Relaxed point defects in ErSb (Fm-3m)

Each is one defect in a periodic cell, named by the atoms that it adds and removes. Nearby atoms may have rearranged, and its site needn't be the most stable one. Unless it was free, the lattice is the bulk crystal's, which may come from another functional.

One interstitial H atom (Er16HSb16), relaxed in r2SCAN+rVV10 with the lattice free:
33
Lattice="-6.1048 6.1048 6.1048 -6.1048 -6.1048 6.1048 6.1048 -6.1048 6.1048" pbc="T T T"
Er -3.015 0.032 3.048
Er -3.146 -3.21 5.984
Er 0.023 -0.041 6.042
Sb -0.035 -3.095 6.099
Er 3.017 -3.08 6.114
Sb -3.03 -0.1 6.099
Er -6.081 0.032 6.114
Er -3.015 2.952 6.114
Sb -6.066 3.084 6.099
Sb -6.182 -2.979 6.215
Sb -6.066 -6.13 9.094
Sb -3.03 -3.095 9.094
Sb -0.077 -0.141 9.053
Sb -9.019 3.125 9.053
Sb 0.039 -6.205 9.168
Er -3.015 -6.146 9.226
Er 0.023 -3.152 9.153
Er -6.081 -3.08 9.226
Sb -9.135 -3.021 9.168
Sb -6.14 -0.026 9.168
Er -3.088 -0.041 9.153
Er -6.009 3.025 9.153
Er -9.251 0.09 9.284
H -10.653 1.492 10.686
Er -3.015 -3.08 12.146
Er -12.055 0.09 12.088
Er -6.009 -0.041 12.219
Sb -2.956 -0.026 12.204
Sb -3.03 -6.13 12.278
Sb -6.066 -3.095 12.278
Sb -9.019 -0.141 12.319
Sb -9.061 -3.095 15.273
Er -5.95 -3.21 15.389
